Relaxed structures: P63mc CdSe(11-20) on P3121 Te(10-10)

3 cells of CdSe(11-20) on 6 of Te(10-10), with [1-100] along [1-21-3]; the film is strained by +3.4% and −2.7% in the plane and −0.2% along its normal. The learned potential PET-MAD placed the film on the substrate, for up to three pairs of terminations. DFT then relaxed up to 6 Å on each side of the interface, with the rest of the substrate held and the rest of the film rigid, and the same atoms of each slab alone.

The strained slab of P63mc CdSe(11-20) alone (66 Cd and 66 Se atoms), relaxed in r2SCAN+rVV10:
132
Lattice="4.4666 5.9503 0 -17.8663 11.9007 0 0 0 35.84" pbc="T T F"
Se -2.793 3.567 6.971
Se 3.078 5.273 6.995
Se -8.749 7.534 6.971
Se -2.878 9.24 6.995
Se -14.704 11.5 6.971
Se -8.833 13.207 6.995
Cd -1.087 1.785 7.674
Cd -7.042 5.752 7.674
Cd -0.542 8.411 7.678
Cd -12.997 9.719 7.674
Cd -6.498 12.377 7.678
Cd -12.453 16.344 7.678
Cd -2.746 4.912 9.218
Cd 1.733 4.863 9.211
Cd -4.222 8.83 9.211
Cd -8.701 8.879 9.218
Cd -14.657 12.845 9.218
Cd -10.178 12.797 9.211
Se 0.904 2.343 9.307
Se -5.051 6.31 9.307
Se -0.506 6.355 9.307
Se -11.007 10.277 9.307
Se -6.462 10.322 9.307
Se -12.417 14.289 9.307
Se -2.761 3.382 11.413
Se 3.175 5.313 11.426
Se -8.717 7.349 11.413
Se -2.78 9.28 11.426
Se -14.672 11.316 11.413
Se -8.736 13.247 11.426
Cd -0.546 1.902 11.486
Cd -6.501 5.869 11.486
Cd -0.516 7.872 11.482
Cd -12.457 9.836 11.486
Cd -6.471 11.839 11.482
Cd -12.426 15.806 11.482
Se 0.967 2.333 13.598
Cd -2.738 4.869 13.601
Cd 1.725 4.862 13.598
Se -4.988 6.3 13.598
Se -0.509 6.318 13.601
Cd -8.693 8.835 13.601
Cd -4.231 8.829 13.598
Se -10.944 10.267 13.598
Se -6.464 10.285 13.601
Cd -14.649 12.802 13.601
Cd -10.186 12.796 13.598
Se -12.42 14.252 13.601
Cd -0.509 1.887 15.758
Se -2.742 3.343 15.761
Se 3.2 5.308 15.758
Cd -6.464 5.854 15.758
Se -8.698 7.31 15.761
Cd -0.504 7.844 15.761
Se -2.755 9.275 15.758
Cd -12.419 9.82 15.758
Se -14.653 11.277 15.761
Cd -6.46 11.811 15.761
Se -8.711 13.242 15.758
Cd -12.415 15.777 15.761
Se 0.967 2.333 17.918
Cd -2.738 4.869 17.921
Cd 1.725 4.862 17.918
Se -4.988 6.3 17.918
Se -0.509 6.318 17.921
Cd -8.693 8.835 17.921
Cd -4.231 8.829 17.918
Se -10.944 10.267 17.918
Se -6.464 10.285 17.921
Cd -14.649 12.802 17.921
Cd -10.186 12.796 17.918
Se -12.42 14.252 17.921
Cd -0.509 1.887 20.078
Se -2.742 3.343 20.081
Se 3.2 5.308 20.078
Cd -6.464 5.854 20.078
Se -8.698 7.31 20.081
Cd -0.504 7.844 20.081
Se -2.755 9.275 20.078
Cd -12.419 9.82 20.078
Se -14.653 11.277 20.081
Cd -6.46 11.811 20.081
Se -8.711 13.242 20.078
Cd -12.415 15.777 20.081
Se 0.967 2.333 22.239
Cd -2.738 4.869 22.241
Cd 1.725 4.862 22.238
Se -4.988 6.3 22.239
Se -0.509 6.318 22.241
Cd -8.693 8.835 22.241
Cd -4.231 8.829 22.238
Se -10.944 10.267 22.239
Se -6.464 10.285 22.241
Cd -14.649 12.802 22.241
Cd -10.186 12.796 22.238
Se -12.42 14.252 22.241
Cd -0.549 1.901 24.348
Cd -6.504 5.868 24.348
Cd -12.46 9.835 24.348
Se -2.764 3.378 24.426
Se 3.173 5.311 24.411
Se -8.72 7.345 24.426
Cd -0.52 7.869 24.362
Se -2.782 9.278 24.411
Se -14.675 11.312 24.426
Cd -6.475 11.836 24.362
Se -8.737 13.245 24.411
Cd -12.431 15.803 24.362
Se 0.9 2.34 26.53
Se -5.055 6.307 26.53
Se -0.511 6.351 26.533
Se -11.011 10.274 26.53
Se -6.466 10.318 26.533
Se -12.421 14.285 26.533
Cd -2.753 4.907 26.621
Cd 1.726 4.86 26.623
Cd -4.229 8.827 26.623
Cd -8.709 8.874 26.621
Cd -14.664 12.841 26.621
Cd -10.185 12.794 26.623
Cd -1.091 1.782 28.161
Cd -7.046 5.749 28.161
Cd -0.543 8.403 28.168
Cd -13.001 9.716 28.161
Cd -6.499 12.37 28.168
Cd -12.454 16.337 28.168
Se 3.073 5.271 28.838
Se -2.882 9.238 28.838
Se -8.837 13.205 28.838
Se -2.796 3.565 28.869
Se -8.752 7.532 28.869
Se -14.707 11.499 28.869
